Relaxed structures from a DFT study of these cases:
- a single Rh adatom on TiN(111), with a full layer of NH in the places of the next N
- a 2-atom Rh cluster on TiN(111), with a full layer of NH in the places of the next N
- a 3-atom Rh cluster on TiN(111), with a full layer of NH in the places of the next N
- a 4-atom Rh cluster on TiN(111), with a full layer of NH in the places of the next N
- a 5-atom Rh cluster on TiN(111), with a full layer of NH in the places of the next N
- a 6-atom Rh cluster on TiN(111), with a full layer of NH in the places of the next N

They can include metastable forms and reference structures, such as a clean host or a free molecule. Learned potentials proposed many of the starting structures, and made any amorphous part.

A slab (H12N48O12Rh4Ti48), relaxed in PBEsol with the first 48 atoms held:
124
Lattice="10.3475 0 0 -5.1737 8.9612 0 0 0 28.9" pbc="T T F"
O 1.725 0 2
O 6.898 0 2
O -0.862 1.494 2
O 4.311 1.494 2
O 1.725 2.987 2
O 6.898 2.987 2
O -0.862 4.481 2
O 4.311 4.481 2
O -3.449 5.974 2
O 1.725 5.974 2
O -0.862 7.468 2
O 4.311 7.468 2
Ti 3.449 0 2.95
Ti 8.623 0 2.95
Ti 0.862 1.494 2.95
Ti 6.036 1.494 2.95
Ti -1.725 2.987 2.95
Ti 3.449 2.987 2.95
Ti 0.862 4.481 2.95
Ti 6.036 4.481 2.95
Ti -1.725 5.974 2.95
Ti 3.449 5.974 2.95
Ti -4.312 7.468 2.95
Ti 0.862 7.468 2.95
N 0 0 4.17
N 5.174 0 4.17
N 2.587 1.494 4.17
N 7.761 1.494 4.17
N 0 2.987 4.17
N 5.174 2.987 4.17
N -2.587 4.481 4.17
N 2.587 4.481 4.17
N 0 5.974 4.17
N 5.174 5.974 4.17
N -2.587 7.468 4.17
N 2.587 7.468 4.17
Ti 1.725 0 5.389
Ti 6.898 0 5.389
Ti -0.862 1.494 5.389
Ti 4.311 1.494 5.389
Ti 1.725 2.987 5.389
Ti 6.898 2.987 5.389
Ti -0.862 4.481 5.389
Ti 4.311 4.481 5.389
Ti -3.449 5.974 5.389
Ti 1.725 5.974 5.389
Ti -0.862 7.468 5.389
Ti 4.311 7.468 5.389
N 3.449 0.002 6.59
N 0.864 1.494 6.59
N 6.035 1.496 6.594
N -1.726 2.988 6.59
N 3.45 2.988 6.599
N 0.865 4.481 6.594
N 6.035 4.481 6.599
N -1.726 5.973 6.59
N 3.45 5.973 6.599
N 0.864 7.467 6.59
N 6.035 7.466 6.594
N 3.449 8.96 6.59
Ti -0.004 0.007 7.791
Ti 2.579 1.48 7.802
Ti 7.769 1.494 7.791
Ti -0.004 2.98 7.791
Ti 5.171 2.993 7.817
Ti -2.572 4.481 7.802
Ti 2.593 4.481 7.817
Ti -0.004 5.981 7.791
Ti 5.171 5.969 7.817
Ti -2.579 7.468 7.791
Ti 2.579 7.481 7.801
Ti -0.004 8.955 7.791
N 6.895 0.007 9.013
N -0.862 1.494 9.014
N 4.299 1.498 9.01
N 1.735 2.979 9.01
N 6.901 3 9.01
N -0.855 4.481 9.013
N 1.735 5.983 9.01
N 6.901 5.961 9.01
N -0.862 7.468 9.014
N 4.299 7.463 9.01
N -3.453 8.955 9.013
N 4.312 4.481 9.056
Ti 3.462 0.01 10.236
Ti 0.865 1.51 10.236
Ti 6.055 1.461 10.179
Ti 8.608 2.982 10.236
Ti 0.824 4.481 10.179
Ti -1.74 5.98 10.236
Ti -4.292 7.501 10.179
Ti 0.865 7.452 10.236
Ti 3.462 8.951 10.236
Ti 3.445 2.981 10.278
Ti 6.044 4.481 10.278
Ti 3.445 5.981 10.278
N 5.179 0.002 11.299
N 2.586 1.492 11.323
N 7.757 1.49 11.299
N -0.001 2.992 11.299
N -2.584 4.481 11.323
N -0.001 5.969 11.299
N -2.591 7.471 11.299
N 2.586 7.47 11.323
N -5.169 8.96 11.299
N 5.206 2.932 11.36
N 2.523 4.481 11.36
N 5.205 6.029 11.36
H 5.495 2.43 12.218
H 1.944 4.481 12.218
H 5.495 6.531 12.218
H 0.03 0.022 12.322
H 7.765 1.456 12.322
H 2.651 1.604 12.348
H -0.035 3.002 12.322
H 7.631 4.481 12.348
H -0.035 5.959 12.322
H 2.651 7.357 12.348
H -2.583 7.505 12.322
H 0.03 8.939 12.322
Rh 4.312 4.481 12.42
Rh 3.622 3.284 14.491
Rh 5.695 4.481 14.49
Rh 3.622 5.677 14.491

A slab (H12N48O12Rh5Ti48, net moment 4.8 μB), relaxed in r2SCAN+rVV10 with the first 48 atoms held:
125
Lattice="10.3475 0 0 -5.1737 8.9612 0 0 0 28.9" pbc="T T F"
O 1.725 0 2
O 6.898 0 2
O -0.862 1.494 2
O 4.311 1.494 2
O 1.725 2.987 2
O 6.898 2.987 2
O -0.862 4.481 2
O 4.311 4.481 2
O -3.449 5.974 2
O 1.725 5.974 2
O -0.862 7.468 2
O 4.311 7.468 2
Ti 3.449 0 2.95
Ti 8.623 0 2.95
Ti 0.862 1.494 2.95
Ti 6.036 1.494 2.95
Ti -1.725 2.987 2.95
Ti 3.449 2.987 2.95
Ti 0.862 4.481 2.95
Ti 6.036 4.481 2.95
Ti -1.725 5.974 2.95
Ti 3.449 5.974 2.95
Ti -4.312 7.468 2.95
Ti 0.862 7.468 2.95
N 0 0 4.17
N 5.174 0 4.17
N 2.587 1.494 4.17
N 7.761 1.494 4.17
N 0 2.987 4.17
N 5.174 2.987 4.17
N -2.587 4.481 4.17
N 2.587 4.481 4.17
N 0 5.974 4.17
N 5.174 5.974 4.17
N -2.587 7.468 4.17
N 2.587 7.468 4.17
Ti 1.725 0 5.389
Ti 6.898 0 5.389
Ti -0.862 1.494 5.389
Ti 4.311 1.494 5.389
Ti 1.725 2.987 5.389
Ti 6.898 2.987 5.389
Ti -0.862 4.481 5.389
Ti 4.311 4.481 5.389
Ti -3.449 5.974 5.389
Ti 1.725 5.974 5.389
Ti -0.862 7.468 5.389
Ti 4.311 7.468 5.389
N 3.451 0.006 6.62
N 8.622 0 6.607
N 0.867 1.493 6.614
N 6.032 1.496 6.619
N -1.723 2.985 6.606
N 3.449 2.989 6.619
N 0.866 4.481 6.611
N 6.036 4.477 6.612
N -1.721 5.978 6.608
N 3.448 5.972 6.609
N -4.307 7.469 6.604
N 0.86 7.473 6.61
Ti 5.176 0.003 7.849
Ti 7.778 1.496 7.829
Ti -0.001 2.995 7.824
Ti -2.571 4.479 7.816
Ti 2.583 4.491 7.843
Ti 0.004 5.979 7.832
Ti 5.174 5.983 7.814
Ti -2.593 7.459 7.832
Ti 2.584 7.468 7.823
Ti 5.171 8.946 7.822
Ti 2.603 1.506 7.868
Ti 5.165 2.982 7.861
N 6.899 0.01 9.05
N -0.861 1.494 9.041
N 6.906 2.975 9.039
N -0.861 4.481 9.047
N -3.448 5.975 9.04
N 4.313 7.466 9.043
N -3.441 8.95 9.043
N 4.302 1.516 9.115
N 1.746 3.001 9.068
N 4.298 4.469 9.056
N 1.719 5.983 9.052
N -0.867 7.474 9.052
Ti 0.817 1.497 10.212
Ti 6.063 4.532 10.207
Ti 3.487 5.992 10.232
Ti 6.046 1.498 10.324
Ti 8.609 2.992 10.294
Ti 0.846 4.46 10.272
Ti -1.701 5.98 10.282
Ti 0.886 7.441 10.255
Ti -4.302 7.487 10.303
Ti -1.727 8.947 10.313
Ti 3.437 8.958 10.274
Ti 3.439 3.024 10.423
N 10.342 0.003 11.344
N -0.014 2.968 11.342
N -2.583 4.488 11.341
N 5.187 5.977 11.338
N 2.503 1.434 11.386
N 7.767 1.491 11.369
N 5.275 3.047 11.38
N 0.007 5.974 11.358
N -2.588 7.461 11.368
N 2.589 7.457 11.359
N 0.014 8.919 11.441
N 2.544 4.511 11.508
H 2.424 5.32 12.135
H 1.953 1.328 12.247
H 5.595 3.51 12.239
H 0.272 8.407 12.284
H 10.302 0.017 12.359
H 7.729 1.509 12.39
H 0.014 2.954 12.359
H 7.742 4.494 12.358
H -0.013 5.922 12.373
H 5.15 5.914 12.354
H -2.572 7.464 12.384
H 2.65 7.529 12.372
Rh 4.282 1.613 12.52
Rh 2.962 3.501 13.353
Rh 5.748 1.698 14.502
Rh 3.204 1.399 14.806
Rh 4.5 3.589 15.155

A slab (H12N48O12Rh5Ti48, net moment 6.2 μB), relaxed in r2SCAN+rVV10 with the first 48 atoms held:
125
Lattice="10.3475 0 0 -5.1737 8.9612 0 0 0 28.9" pbc="T T F"
O 1.725 0 2
O 6.898 0 2
O -0.862 1.494 2
O 4.311 1.494 2
O 1.725 2.987 2
O 6.898 2.987 2
O -0.862 4.481 2
O 4.311 4.481 2
O -3.449 5.974 2
O 1.725 5.974 2
O -0.862 7.468 2
O 4.311 7.468 2
Ti 3.449 0 2.95
Ti 8.623 0 2.95
Ti 0.862 1.494 2.95
Ti 6.036 1.494 2.95
Ti -1.725 2.987 2.95
Ti 3.449 2.987 2.95
Ti 0.862 4.481 2.95
Ti 6.036 4.481 2.95
Ti -1.725 5.974 2.95
Ti 3.449 5.974 2.95
Ti -4.312 7.468 2.95
Ti 0.862 7.468 2.95
N 0 0 4.17
N 5.174 0 4.17
N 2.587 1.494 4.17
N 7.761 1.494 4.17
N 0 2.987 4.17
N 5.174 2.987 4.17
N -2.587 4.481 4.17
N 2.587 4.481 4.17
N 0 5.974 4.17
N 5.174 5.974 4.17
N -2.587 7.468 4.17
N 2.587 7.468 4.17
Ti 1.725 0 5.389
Ti 6.898 0 5.389
Ti -0.862 1.494 5.389
Ti 4.311 1.494 5.389
Ti 1.725 2.987 5.389
Ti 6.898 2.987 5.389
Ti -0.862 4.481 5.389
Ti 4.311 4.481 5.389
Ti -3.449 5.974 5.389
Ti 1.725 5.974 5.389
Ti -0.862 7.468 5.389
Ti 4.311 7.468 5.389
N 8.622 0 6.607
N 0.864 1.492 6.601
N 6.034 1.492 6.609
N 3.451 2.987 6.606
N 8.619 2.987 6.602
N 0.864 4.482 6.601
N 6.033 4.481 6.608
N -1.725 5.975 6.606
N 3.45 5.977 6.609
N -4.31 7.466 6.608
N 0.864 7.469 6.609
N -1.722 8.959 6.608
Ti 2.588 1.488 7.811
Ti 7.757 1.496 7.816
Ti -0.002 2.987 7.796
Ti 5.174 2.988 7.825
Ti 2.588 4.484 7.811
Ti 7.754 4.479 7.812
Ti 0.002 5.975 7.811
Ti 5.175 5.976 7.825
Ti -2.585 7.465 7.825
Ti 2.59 7.474 7.828
Ti -5.172 8.959 7.812
Ti 0.001 8.958 7.828
N 4.313 1.493 9.05
N 9.484 1.491 9.027
N 1.726 2.988 9.021
N 6.898 2.988 9.049
N -0.862 4.481 9.024
N 4.314 4.481 9.049
N 1.725 5.977 9.044
N 6.895 5.977 9.047
N -3.448 8.958 9.044
N -0.863 7.471 9.053
N 4.31 7.464 9.054
N 1.722 8.957 9.054
Ti 3.436 0.021 10.311
Ti 0.86 1.501 10.251
Ti 6.052 1.491 10.3
Ti -1.715 2.989 10.267
Ti 3.454 2.985 10.289
Ti 0.863 4.47 10.264
Ti 6.054 4.479 10.3
Ti 3.442 5.95 10.306
Ti -1.723 5.982 10.275
Ti 0.847 7.45 10.312
Ti 6.023 7.478 10.301
Ti 3.445 8.954 10.294
N -0.006 0.013 11.344
N 2.577 1.504 11.333
N 7.772 1.49 11.342
N 0.004 2.986 11.298
N -2.574 4.481 11.341
N 2.58 4.47 11.329
N -0.009 5.96 11.343
N -2.592 7.47 11.35
N 5.173 0.001 11.354
N 5.177 2.985 11.351
N 5.176 5.971 11.355
N 2.583 7.46 11.352
H -0.003 2.949 12.341
H 5.172 0.012 12.37
H 0.019 0.199 12.354
H 7.893 1.548 12.369
H 2.428 1.655 12.366
H 5.128 2.99 12.368
H 2.432 4.361 12.373
H -2.417 4.582 12.367
H -0.005 5.719 12.354
H 5.177 5.964 12.371
H -2.576 7.451 12.366
H 2.587 7.465 12.369
Rh 7.978 3.239 14.078
Rh -0.308 1.99 14.388
Rh -0.234 4.414 14.375
Rh 2.015 1.948 14.494
Rh 2.087 4.293 14.471

A slab (H12N48O12Rh5Ti48, net moment 6.2 μB), relaxed in r2SCAN+rVV10 with the first 48 atoms held:
125
Lattice="10.3475 0 0 -5.1737 8.9612 0 0 0 28.9" pbc="T T F"
O 1.725 0 2
O 6.898 0 2
O -0.862 1.494 2
O 4.311 1.494 2
O 1.725 2.987 2
O 6.898 2.987 2
O -0.862 4.481 2
O 4.311 4.481 2
O -3.449 5.974 2
O 1.725 5.974 2
O -0.862 7.468 2
O 4.311 7.468 2
Ti 3.449 0 2.95
Ti 8.623 0 2.95
Ti 0.862 1.494 2.95
Ti 6.036 1.494 2.95
Ti -1.725 2.987 2.95
Ti 3.449 2.987 2.95
Ti 0.862 4.481 2.95
Ti 6.036 4.481 2.95
Ti -1.725 5.974 2.95
Ti 3.449 5.974 2.95
Ti -4.312 7.468 2.95
Ti 0.862 7.468 2.95
N 0 0 4.17
N 5.174 0 4.17
N 2.587 1.494 4.17
N 7.761 1.494 4.17
N 0 2.987 4.17
N 5.174 2.987 4.17
N -2.587 4.481 4.17
N 2.587 4.481 4.17
N 0 5.974 4.17
N 5.174 5.974 4.17
N -2.587 7.468 4.17
N 2.587 7.468 4.17
Ti 1.725 0 5.389
Ti 6.898 0 5.389
Ti -0.862 1.494 5.389
Ti 4.311 1.494 5.389
Ti 1.725 2.987 5.389
Ti 6.898 2.987 5.389
Ti -0.862 4.481 5.389
Ti 4.311 4.481 5.389
Ti -3.449 5.974 5.389
Ti 1.725 5.974 5.389
Ti -0.862 7.468 5.389
Ti 4.311 7.468 5.389
N 3.451 0.002 6.601
N 8.62 0 6.608
N 0.862 1.494 6.606
N 6.037 1.496 6.609
N -1.723 2.986 6.608
N 3.451 2.989 6.609
N 0.865 4.478 6.608
N 6.035 4.481 6.607
N -1.723 5.973 6.602
N 3.447 5.973 6.609
N 0.864 7.467 6.606
N 6.032 7.468 6.602
Ti 5.175 0.004 7.812
Ti 2.59 1.495 7.812
Ti 7.762 1.496 7.826
Ti 0.002 2.985 7.827
Ti 5.178 2.994 7.829
Ti -2.585 4.479 7.814
Ti 2.589 4.478 7.83
Ti 0.002 5.97 7.812
Ti 5.171 5.978 7.819
Ti -2.589 7.468 7.798
Ti 2.588 7.469 7.827
Ti 5.168 8.96 7.815
N 1.725 0.001 9.024
N 6.902 0.001 9.049
N 4.312 1.497 9.044
N 9.482 1.496 9.048
N -0.861 4.477 9.044
N 6.897 5.972 9.027
N -0.86 7.469 9.021
N 4.312 7.468 9.05
N 1.724 2.991 9.053
N 6.897 2.984 9.054
N 4.309 4.477 9.054
N 1.726 5.974 9.05
Ti 0.865 1.503 10.274
Ti 6.029 1.469 10.305
Ti 3.434 2.969 10.313
Ti 8.611 2.997 10.302
Ti 0.849 4.502 10.312
Ti 6.032 4.473 10.294
Ti -1.727 5.981 10.251
Ti 3.465 5.972 10.3
Ti -4.301 7.47 10.27
Ti 0.866 7.467 10.289
Ti -1.724 8.951 10.265
Ti 3.468 8.96 10.3
N 0.013 0.001 11.342
N 2.578 1.48 11.343
N -0.004 2.989 11.35
N -2.593 4.493 11.344
N -0.01 5.985 11.335
N 5.185 5.97 11.343
N -2.582 7.467 11.299
N -0.007 8.95 11.329
N 7.762 1.491 11.355
N 5.17 2.979 11.353
N 2.586 4.482 11.355
N 2.59 7.466 11.351
H -2.582 7.425 12.342
H 0.171 0.115 12.367
H 2.582 1.24 12.355
H 7.762 1.484 12.371
H 0.011 2.971 12.366
H 5.175 2.983 12.369
H 2.584 4.492 12.371
H -2.567 4.674 12.354
H 5.308 6.022 12.37
H -0.156 6.143 12.366
H 2.536 7.471 12.368
H -0.156 8.849 12.374
Rh 5.4 7.722 14.051
Rh -2.879 6.49 14.389
Rh -2.825 8.914 14.376
Rh -0.555 6.465 14.497
Rh -0.503 8.81 14.471

A slab (H12N48O12Rh5Ti48, net moment 4.6 μB), relaxed in r2SCAN+rVV10 with the first 48 atoms held:
125
Lattice="10.3475 0 0 -5.1737 8.9612 0 0 0 28.9" pbc="T T F"
O 1.725 0 2
O 6.898 0 2
O -0.862 1.494 2
O 4.311 1.494 2
O 1.725 2.987 2
O 6.898 2.987 2
O -0.862 4.481 2
O 4.311 4.481 2
O -3.449 5.974 2
O 1.725 5.974 2
O -0.862 7.468 2
O 4.311 7.468 2
Ti 3.449 0 2.95
Ti 8.623 0 2.95
Ti 0.862 1.494 2.95
Ti 6.036 1.494 2.95
Ti -1.725 2.987 2.95
Ti 3.449 2.987 2.95
Ti 0.862 4.481 2.95
Ti 6.036 4.481 2.95
Ti -1.725 5.974 2.95
Ti 3.449 5.974 2.95
Ti -4.312 7.468 2.95
Ti 0.862 7.468 2.95
N 0 0 4.17
N 5.174 0 4.17
N 2.587 1.494 4.17
N 7.761 1.494 4.17
N 0 2.987 4.17
N 5.174 2.987 4.17
N -2.587 4.481 4.17
N 2.587 4.481 4.17
N 0 5.974 4.17
N 5.174 5.974 4.17
N -2.587 7.468 4.17
N 2.587 7.468 4.17
Ti 1.725 0 5.389
Ti 6.898 0 5.389
Ti -0.862 1.494 5.389
Ti 4.311 1.494 5.389
Ti 1.725 2.987 5.389
Ti 6.898 2.987 5.389
Ti -0.862 4.481 5.389
Ti 4.311 4.481 5.389
Ti -3.449 5.974 5.389
Ti 1.725 5.974 5.389
Ti -0.862 7.468 5.389
Ti 4.311 7.468 5.389
N 3.451 0.005 6.615
N 0.866 1.492 6.61
N 6.032 1.495 6.615
N -1.724 2.984 6.601
N 3.448 2.988 6.615
N 0.865 4.481 6.606
N 6.036 4.477 6.607
N -1.721 5.976 6.602
N 3.447 5.972 6.604
N -4.308 7.468 6.598
N 0.86 7.471 6.606
N 3.447 8.96 6.601
Ti 5.175 0.001 7.838
Ti 7.776 1.493 7.817
Ti -0.002 2.994 7.813
Ti 5.165 2.981 7.848
Ti -2.571 4.477 7.804
Ti 2.581 4.49 7.832
Ti 0.001 5.978 7.822
Ti 5.171 5.98 7.801
Ti -2.594 7.456 7.818
Ti 2.585 7.467 7.813
Ti 5.17 8.943 7.812
Ti 2.599 1.502 7.854
N 6.897 0.01 9.046
N -0.861 1.492 9.036
N 6.905 2.974 9.033
N -0.861 4.48 9.042
N 4.297 4.469 9.049
N 1.718 5.981 9.048
N 6.899 5.971 9.035
N -0.868 7.474 9.047
N 4.312 7.464 9.038
N -3.441 8.949 9.037
N 4.302 1.515 9.108
N 1.744 3 9.061
Ti 0.815 1.494 10.205
Ti 6.061 4.529 10.2
Ti 3.486 5.99 10.225
Ti 0.885 7.437 10.248
Ti 6.046 1.494 10.317
Ti 8.607 2.989 10.285
Ti 0.843 4.456 10.266
Ti -1.703 5.977 10.274
Ti -4.306 7.485 10.293
Ti -1.731 8.94 10.302
Ti 3.435 8.955 10.269
Ti 3.437 3.02 10.404
N 10.341 0.002 11.338
N -0.015 2.966 11.335
N -2.585 4.487 11.334
N 5.187 5.976 11.331
N 2.506 1.434 11.375
N 7.766 1.49 11.363
N 5.271 3.045 11.369
N 0.007 5.973 11.353
N -2.589 7.46 11.361
N 2.588 7.454 11.354
N 0.01 8.922 11.434
N 2.546 4.504 11.502
H 2.42 5.318 12.12
H 1.954 1.334 12.236
H 5.593 3.516 12.223
H 5.154 5.92 12.347
H 0.266 8.41 12.277
H 10.308 0.023 12.353
H 7.733 1.514 12.384
H 0.015 2.957 12.352
H 7.743 4.502 12.35
H -0.015 5.927 12.368
H -2.573 7.469 12.378
H 2.654 7.533 12.366
Rh 4.28 1.621 12.515
Rh 2.969 3.509 13.359
Rh 5.735 1.681 14.498
Rh 3.197 1.366 14.781
Rh 4.471 3.562 15.169

A slab (H12N48O12Rh5Ti48, net moment 5.2 μB), relaxed in r2SCAN+rVV10 with the first 48 atoms held:
125
Lattice="10.3475 0 0 -5.1737 8.9612 0 0 0 28.9" pbc="T T F"
O 1.725 0 2
O 6.898 0 2
O -0.862 1.494 2
O 4.311 1.494 2
O 1.725 2.987 2
O 6.898 2.987 2
O -0.862 4.481 2
O 4.311 4.481 2
O -3.449 5.974 2
O 1.725 5.974 2
O -0.862 7.468 2
O 4.311 7.468 2
Ti 3.449 0 2.95
Ti 8.623 0 2.95
Ti 0.862 1.494 2.95
Ti 6.036 1.494 2.95
Ti -1.725 2.987 2.95
Ti 3.449 2.987 2.95
Ti 0.862 4.481 2.95
Ti 6.036 4.481 2.95
Ti -1.725 5.974 2.95
Ti 3.449 5.974 2.95
Ti -4.312 7.468 2.95
Ti 0.862 7.468 2.95
N 0 0 4.17
N 5.174 0 4.17
N 2.587 1.494 4.17
N 7.761 1.494 4.17
N 0 2.987 4.17
N 5.174 2.987 4.17
N -2.587 4.481 4.17
N 2.587 4.481 4.17
N 0 5.974 4.17
N 5.174 5.974 4.17
N -2.587 7.468 4.17
N 2.587 7.468 4.17
Ti 1.725 0 5.389
Ti 6.898 0 5.389
Ti -0.862 1.494 5.389
Ti 4.311 1.494 5.389
Ti 1.725 2.987 5.389
Ti 6.898 2.987 5.389
Ti -0.862 4.481 5.389
Ti 4.311 4.481 5.389
Ti -3.449 5.974 5.389
Ti 1.725 5.974 5.389
Ti -0.862 7.468 5.389
Ti 4.311 7.468 5.389
N 3.448 0.003 6.609
N 8.623 0.005 6.601
N 0.864 1.497 6.609
N 6.036 1.497 6.609
N -1.722 2.988 6.606
N 3.45 2.987 6.612
N 0.864 4.48 6.61
N 6.035 4.478 6.604
N -1.726 5.974 6.606
N 3.446 5.973 6.606
N -4.313 7.47 6.601
N 0.858 7.469 6.605
Ti 5.173 0.004 7.825
Ti 2.587 1.504 7.845
Ti 7.769 1.498 7.828
Ti -0.002 2.995 7.829
Ti 5.175 2.992 7.84
Ti 2.58 4.479 7.836
Ti 7.754 4.478 7.817
Ti -0.005 5.982 7.822
Ti 5.178 5.976 7.807
Ti -2.597 7.467 7.82
Ti 2.579 7.481 7.805
Ti 5.168 8.956 7.821
N 6.901 0.003 9.044
N -0.856 1.497 9.044
N 6.907 2.99 9.049
N 4.303 4.467 9.045
N 1.709 5.974 9.035
N 6.891 5.97 9.046
N -0.861 7.461 9.035
N 4.309 7.469 9.036
N -3.451 8.954 9.036
N 4.309 1.506 9.061
N 1.734 3.002 9.073
N -0.852 4.486 9.051
Ti 0.854 1.482 10.232
Ti 3.465 6.014 10.205
Ti -1.705 8.932 10.248
Ti 8.616 0.016 10.285
Ti 6.036 1.489 10.269
Ti 3.448 2.981 10.347
Ti 8.605 3.001 10.262
Ti 0.862 4.489 10.324
Ti 6.03 4.5 10.264
Ti -1.722 5.971 10.273
Ti -4.306 7.479 10.29
Ti 0.874 7.467 10.282
N 7.749 4.481 11.35
N 5.161 5.979 11.342
N -2.589 7.463 11.345
N 2.596 7.478 11.338
N 0.012 8.945 11.334
N 0.005 0.007 11.351
N 2.598 1.4 11.375
N 7.769 1.506 11.356
N 0.008 2.963 11.428
N 5.19 2.97 11.424
N 2.58 4.562 11.384
N -0.013 5.996 11.361
H 2.102 1.09 12.226
H 3.084 5.008 12.168
H 5.133 0.02 12.349
H -0.493 2.669 12.273
H 5.583 3.251 12.334
H 10.313 0.014 12.368
H 7.693 1.478 12.369
H -2.559 4.519 12.365
H -0.007 6.035 12.379
H 5.155 5.978 12.361
H 2.598 7.416 12.354
H -2.568 7.478 12.36
Rh 3.595 2.485 12.972
Rh 1.406 3.772 12.958
Rh 1.988 2.25 14.874
Rh 2.218 4.827 14.915
Rh 4.2 3.606 15.022

A slab (H12N48O12Rh5Ti48, net moment 0.4 μB), relaxed in r2SCAN+rVV10 with the first 48 atoms held:
125
Lattice="10.3475 0 0 -5.1737 8.9612 0 0 0 28.9" pbc="T T F"
O 1.725 0 2
O 6.898 0 2
O -0.862 1.494 2
O 4.311 1.494 2
O 1.725 2.987 2
O 6.898 2.987 2
O -0.862 4.481 2
O 4.311 4.481 2
O -3.449 5.974 2
O 1.725 5.974 2
O -0.862 7.468 2
O 4.311 7.468 2
Ti 3.449 0 2.95
Ti 8.623 0 2.95
Ti 0.862 1.494 2.95
Ti 6.036 1.494 2.95
Ti -1.725 2.987 2.95
Ti 3.449 2.987 2.95
Ti 0.862 4.481 2.95
Ti 6.036 4.481 2.95
Ti -1.725 5.974 2.95
Ti 3.449 5.974 2.95
Ti -4.312 7.468 2.95
Ti 0.862 7.468 2.95
N 0 0 4.17
N 5.174 0 4.17
N 2.587 1.494 4.17
N 7.761 1.494 4.17
N 0 2.987 4.17
N 5.174 2.987 4.17
N -2.587 4.481 4.17
N 2.587 4.481 4.17
N 0 5.974 4.17
N 5.174 5.974 4.17
N -2.587 7.468 4.17
N 2.587 7.468 4.17
Ti 1.725 0 5.389
Ti 6.898 0 5.389
Ti -0.862 1.494 5.389
Ti 4.311 1.494 5.389
Ti 1.725 2.987 5.389
Ti 6.898 2.987 5.389
Ti -0.862 4.481 5.389
Ti 4.311 4.481 5.389
Ti -3.449 5.974 5.389
Ti 1.725 5.974 5.389
Ti -0.862 7.468 5.389
Ti 4.311 7.468 5.389
N 8.625 0.003 6.606
N 0.852 1.5 6.604
N 6.032 1.492 6.61
N 3.453 2.985 6.601
N 8.605 3.001 6.609
N 0.868 4.481 6.599
N 6.033 4.485 6.622
N -1.73 5.973 6.616
N 3.468 5.971 6.618
N -4.312 7.468 6.617
N 0.877 7.464 6.605
N -1.727 8.953 6.597
Ti 10.338 0.004 7.813
Ti 2.591 1.479 7.789
Ti 7.769 1.495 7.806
Ti -0.026 3.004 7.817
Ti 5.171 3 7.825
Ti 2.585 4.463 7.802
Ti 0.018 5.971 7.78
Ti -2.589 7.487 7.824
Ti 2.611 7.475 7.82
Ti -0.015 8.947 7.81
Ti 7.727 4.474 7.868
Ti 5.203 5.981 7.9
N 1.718 0.035 9.046
N 4.271 1.452 9.023
N 1.698 3.008 9.013
N -0.862 4.486 9.016
N -0.827 7.462 9.019
N 1.73 8.924 9.03
N 9.424 1.523 9.05
N 6.875 2.97 9.082
N 4.328 4.471 9.075
N -3.436 5.986 9.069
N 1.776 5.968 9.055
N 4.337 7.477 9.057
Ti -1.669 5.985 10.11
Ti 6.001 1.44 10.186
Ti 0.817 1.555 10.167
Ti 3.422 2.956 10.232
Ti -4.232 7.56 10.24
Ti 3.374 0.023 10.345
Ti 8.63 0.004 10.31
Ti 0.859 4.541 10.31
Ti 3.494 5.888 10.328
Ti 0.872 7.409 10.303
Ti 8.512 2.976 10.383
Ti 6.01 4.416 10.396
N 7.69 1.419 11.346
N 2.526 1.565 11.325
N 5.095 2.823 11.297
N 2.577 4.409 11.334
N -0.013 3.007 11.437
N -0.007 8.953 11.438
N -0.097 0.199 11.451
N 0.282 5.977 11.469
N 2.627 7.484 11.464
N 7.392 3.992 12.041
N 4.983 5.338 12.01
N -2.954 7.971 11.969
Rh 4.58 7.231 12.092
Rh -1.048 4.635 12.168
Rh -3.45 6.006 12.232
Rh -1.067 7.331 12.165
H 5.457 0.461 12.293
H 0.088 0.678 12.328
H 2.543 1.599 12.34
H 0.357 2.642 12.312
H 5.031 2.763 12.308
H 2.482 4.472 12.342
H 2.087 7.42 12.328
H 7.709 1.382 12.36
H 7.002 3.351 12.729
H 4.69 4.697 12.746
H -3.304 8.61 12.675
H -0.931 7.142 14.227
Rh -1.826 5.862 14.292
